Relaxed structures: Ba2LaCu5S6

In Ba2LaCu5S6, one S atom in 12 (3-fold site) was replaced by N, Cl or Sb. All runs used one cell of 28 atoms, in which the atoms and the lattice relaxed.

Ba2LaCu5S6 (C2/m), relaxed in r2SCAN:
{"group": "C2/m", "cell": {"a": 13.824, "b": 4.088, "c": 10.348, "beta": 91.69}, "sites": [["Ba", "4i", 0.2381, 0.5, 0.2358], ["Cu", "2d", 0, 0.5, 0.5], ["Cu", "4i", 0.0333, 0.5, 0.748], ["Cu", "4i", 0.1121, 0, 0.475], ["La", "2a", 0, 0, 0], ["S", "4i", 0.0612, 0, 0.2641], ["S", "4i", 0.1363, 0.5, 0.9321], ["S", "4i", 0.1502, 0.5, 0.5713]]}

Ba2LaCu5S6 (C2/m), relaxed in r2SCAN+D3(BJ):
{"group": "C2/m", "cell": {"a": 13.667, "b": 4.066, "c": 10.27, "beta": 91.52}, "sites": [["Ba", "4i", 0.2369, 0.5, 0.2358], ["Cu", "2d", 0, 0.5, 0.5], ["Cu", "4i", 0.035, 0.5, 0.748], ["Cu", "4i", 0.1135, 0, 0.4754], ["La", "2a", 0, 0, 0], ["S", "4i", 0.0596, 0, 0.2651], ["S", "4i", 0.138, 0.5, 0.9333], ["S", "4i", 0.1521, 0.5, 0.5713]]}

N substituting for S (3-fold site) in Ba2LaCu5S6 (C2/m), 1 in 12, spin-polarized, relaxed in r2SCAN:
28
Lattice="6.9284 2.1044 0.0374 0.0635 8.203 0.0487 -0.3571 -4.0438 10.124" pbc="T T T"
La 0.118 -0.005 0.124
La 6.948 6.233 0.148
S 5.082 8.316 0.765
S 5.137 4.089 0.932
N 0.792 -0.06 2.446
Ba 3.005 2.054 2.437
Ba 3.226 6.3 2.416
Cu 6.551 8.605 2.689
S 0.844 4.378 2.759
Cu 6.267 3.285 2.879
Cu 1.087 -0.028 4.341
S 4.648 0.075 4.393
S 4.695 4.174 4.41
Cu 1.497 4.186 4.896
Cu 6.765 4.216 5.146
Cu 6.765 8.228 5.189
Cu 5.302 2.118 5.278
Cu 5.228 6.22 5.377
S 1.897 2.105 5.737
S 1.922 6.324 5.764
S 5.866 2.172 7.51
S 5.928 6.268 7.53
Cu 0.223 -1.952 7.597
Cu 0.274 2.112 7.614
Ba 3.409 0.087 7.729
Ba 3.445 4.208 7.808
S 1.593 -1.938 9.469
S 1.663 2.072 9.474

N substituting for S (3-fold site) in Ba2LaCu5S6 (C2/m), 1 in 12, spin-polarized, relaxed in PBEsol (doubtful):
28
Lattice="6.7958 2.0517 0.0562 0.0434 8.0604 0.0282 -0.3052 -3.9974 9.9573" pbc="T T T"
La 0.115 0.002 0.118
La 6.794 6.099 0.164
S 4.949 8.162 0.754
S 4.978 4.002 0.887
N 0.814 -0.05 2.419
Ba 2.934 1.998 2.392
Ba 3.1 6.176 2.379
Cu 6.382 8.475 2.643
Cu 6.129 3.227 2.822
S 0.73 4.262 2.768
Cu 1.132 0.013 4.323
S 4.553 0.072 4.318
S 4.534 4.078 4.338
Cu 1.59 4.077 4.813
Cu 6.626 4.216 5.044
Cu 6.667 7.997 5.08
Cu 5.254 2.071 5.171
Cu 5.014 6.108 5.289
S 1.892 1.978 5.631
S 1.954 6.192 5.666
S 5.81 2.089 7.381
S 5.876 6.116 7.367
Cu 0.283 -1.952 7.472
Cu 0.307 2.024 7.48
Ba 3.415 0.053 7.647
Ba 3.431 4.092 7.675
S 1.634 -1.925 9.322
S 1.68 2.004 9.322

N substituting for S (3-fold site) in Ba2LaCu5S6 (C2/m), 1 in 12, spin-polarized, relaxed in r2SCAN+D3(BJ):
28
Lattice="6.8525 2.0791 0.0421 0.0521 8.1399 0.0421 -0.3384 -4.0201 10.0508" pbc="T T T"
La 0.12 -0.008 0.12
La 6.859 6.169 0.152
S 4.999 8.244 0.749
S 5.047 4.044 0.905
N 0.795 -0.06 2.438
Ba 2.966 2.03 2.412
Ba 3.163 6.243 2.4
Cu 6.442 8.547 2.68
S 0.786 4.316 2.761
Cu 6.19 3.262 2.857
Cu 1.106 0.015 4.336
S 4.591 0.075 4.355
S 4.603 4.137 4.375
Cu 1.526 4.138 4.863
Cu 6.677 4.219 5.104
Cu 6.704 8.144 5.143
Cu 5.254 2.1 5.229
Cu 5.117 6.177 5.336
S 1.889 2.04 5.689
S 1.935 6.265 5.72
S 5.822 2.134 7.449
Cu 0.254 -1.951 7.536
S 5.887 6.196 7.458
Cu 0.291 2.071 7.554
Ba 3.401 0.069 7.695
Ba 3.42 4.155 7.744
S 1.607 -1.932 9.408
S 1.669 2.041 9.414

Cl substituting for S (3-fold site) in Ba2LaCu5S6 (C2/m), 1 in 12, relaxed in r2SCAN:
28
Lattice="7.0229 2.0742 0.0651 0.0078 8.2706 0.003 -0.2762 -4.1318 10.3102" pbc="T T T"
S 5.146 4.15 0.801
S 5.176 8.266 0.837
Ba 3.211 6.196 2.442
Ba 3.427 2.089 2.484
Cl 1.055 0.089 2.576
S 0.935 4.088 2.647
Cu 6.192 4.733 2.777
Cu 6.206 7.617 2.809
S 4.772 0.016 4.532
S 4.778 4.136 4.532
Cu 1.292 4.136 4.915
Cu 6.882 4.153 5.191
Cu 6.886 8.275 5.183
Cu 1.204 0.004 5.34
Cu 5.53 2.077 5.417
Cu 5.478 6.215 5.368
S 1.936 6.189 5.832
S 1.93 2.086 5.86
S 5.954 6.207 7.631
Cu 0.27 -2.06 7.684
Cu 0.271 2.077 7.7
S 5.93 2.081 7.67
Ba 3.517 0.01 7.897
Ba 3.486 4.139 7.862
S 1.66 -2.08 9.559
S 1.66 2.088 9.584
La -0.253 4.143 10.223
La -0.235 -0.001 10.257

Cl substituting for S (3-fold site) in Ba2LaCu5S6 (C2/m), 1 in 12, relaxed in PBEsol (doubtful: it relaxed to a cell whose proportions differ from the given one's by over 8%):
28
Lattice="6.8883 2.0436 0.0704 0.0074 8.1493 0.0031 -0.2613 -4.071 10.1263" pbc="T T T"
S 5.009 4.09 0.763
S 5.039 8.147 0.795
Ba 3.328 2.057 2.408
Ba 3.124 6.113 2.381
Cl 0.964 0.088 2.591
S 0.898 4.028 2.634
Cu 6.047 4.65 2.712
Cu 6.064 7.52 2.74
S 4.646 0.024 4.444
S 4.647 4.065 4.448
Cu 1.388 4.074 4.841
Cu 1.244 0.005 5.141
Cu 6.749 4.117 5.12
Cu 6.757 8.128 5.113
Cu 5.373 2.045 5.315
Cu 5.284 6.123 5.27
S 1.934 2.05 5.78
S 1.943 6.105 5.755
S 5.88 2.047 7.511
S 5.893 6.12 7.472
Cu 0.297 -2.036 7.573
Cu 0.295 2.049 7.586
Ba 3.472 0.012 7.775
Ba 3.462 4.076 7.758
S 1.676 -2.052 9.426
S 1.672 2.059 9.442
La -0.216 -0.002 10.082
La -0.24 4.084 10.05

Cl substituting for S (3-fold site) in Ba2LaCu5S6 (C2/m), 1 in 12, relaxed in r2SCAN+D3(BJ):
28
Lattice="6.9374 2.0571 0.0549 0.0067 8.2057 0.0019 -0.2862 -4.1007 10.2299" pbc="T T T"
S 5.046 4.115 0.758
S 5.071 8.205 0.786
Ba 3.347 2.071 2.427
Ba 3.159 6.151 2.4
Cl 0.971 0.079 2.609
S 0.892 4.062 2.651
Cu 6.108 4.653 2.719
Cu 6.12 7.606 2.744
S 4.691 0.015 4.472
S 4.696 4.1 4.474
Cu 1.347 4.103 4.884
Cu 6.791 4.139 5.149
Cu 6.796 8.189 5.139
Cu 1.214 0.004 5.234
Cu 5.333 6.164 5.338
Cu 5.427 2.058 5.354
S 1.927 2.067 5.822
S 1.932 6.144 5.801
Cu 0.282 -2.056 7.636
Cu 0.28 2.06 7.647
S 5.882 2.059 7.58
S 5.898 6.16 7.554
Ba 3.452 4.103 7.83
Ba 3.466 0.01 7.851
S 1.66 -2.066 9.519
S 1.655 2.071 9.532
La -0.245 -0.003 10.179
La -0.269 4.11 10.154

Sb substituting for S (3-fold site) in Ba2LaCu5S6 (C2/m), 1 in 12, relaxed in r2SCAN:
28
Lattice="6.9097 2.0556 0.0712 -0.0065 8.2434 0.0112 -0.2605 -4.1074 10.4126" pbc="T T T"
S 4.961 4.147 0.703
S 4.943 8.196 0.752
Ba 3.324 2.1 2.522
Ba 3.239 6.116 2.504
Cu 6.245 4.259 2.634
Cu 6.256 8.058 2.643
S 0.713 4.106 2.767
Sb 0.587 -0.017 3.039
S 4.729 4.205 4.597
S 4.581 -0.008 4.655
Cu -0.061 -1.784 4.987
Cu 0.019 1.809 4.983
Cu 1.26 4.136 4.992
Cu 2.097 -0.02 5.057
Cu 5.34 6.225 5.516
Cu 5.15 2.11 5.55
S 1.937 2.133 6.052
S 1.87 6.109 6.064
Cu 0.271 2.052 7.741
S 5.879 2.067 7.711
S 5.866 6.188 7.727
Cu 0.255 -2.029 7.752
Ba 3.421 4.136 8.008
Ba 3.434 0.008 8.063
S 1.598 -2.061 9.729
S 1.589 2.083 9.72
La 6.595 6.184 10.425
La 6.64 2.069 10.45

Sb substituting for S (3-fold site) in Ba2LaCu5S6 (C2/m), 1 in 12, relaxed in PBEsol (doubtful: it relaxed to a cell whose proportions differ from the given one's by over 8%):
28
Lattice="6.7963 2.0335 0.1047 -0.0024 8.1419 0.0091 -0.2048 -4.0594 10.2104" pbc="T T T"
S 4.855 4.101 0.696
S 4.835 8.098 0.746
Ba 3.238 2.077 2.488
Ba 3.156 6.041 2.465
Cu 6.109 4.234 2.61
Cu 6.09 7.934 2.65
S 0.694 4.056 2.723
Sb 0.526 -0.02 3.013
S 4.624 4.157 4.529
S 4.509 -0.009 4.565
Cu -0.016 -1.79 4.944
Cu 0.038 1.828 4.923
Cu 1.307 4.088 4.908
Cu 2.085 -0.025 4.974
Cu 5.109 2.081 5.423
Cu 5.321 6.15 5.398
S 1.991 2.105 5.934
S 1.94 6.028 5.962
Cu 0.308 -2.013 7.62
Cu 0.323 2.032 7.601
S 5.857 2.041 7.564
S 5.847 6.113 7.586
Ba 3.451 0.008 7.911
Ba 3.446 4.079 7.869
S 1.638 2.059 9.546
S 1.643 -2.042 9.562
La 6.581 2.047 10.279
La 6.537 6.108 10.259

Sb substituting for S (3-fold site) in Ba2LaCu5S6 (C2/m), 1 in 12, relaxed in r2SCAN+D3(BJ):
28
Lattice="6.8428 2.0468 0.0821 -0.0046 8.2022 0.0091 -0.2405 -4.0896 10.3178" pbc="T T T"
S 4.896 4.128 0.692
S 4.873 8.157 0.739
Ba 3.266 2.094 2.495
Ba 3.187 6.083 2.478
Cu 6.163 4.241 2.625
Cu 6.155 8.018 2.647
S 0.694 4.087 2.749
Sb 0.562 -0.018 3.024
S 4.539 -0.012 4.604
S 4.66 4.185 4.561
Cu -0.04 -1.774 4.965
Cu 2.101 -0.024 5.008
Cu 0.022 1.808 4.957
Cu 1.274 4.114 4.954
Cu 5.1 2.097 5.49
Cu 5.312 6.191 5.457
S 1.962 2.121 5.991
S 1.902 6.075 6.011
S 5.855 2.054 7.635
Cu 0.283 -2.024 7.687
Cu 0.297 2.041 7.668
S 5.845 6.157 7.654
Ba 3.422 4.112 7.942
Ba 3.428 0.004 7.991
S 1.611 2.07 9.644
S 1.618 -2.054 9.66
La 6.549 6.151 10.346
La 6.592 2.06 10.368
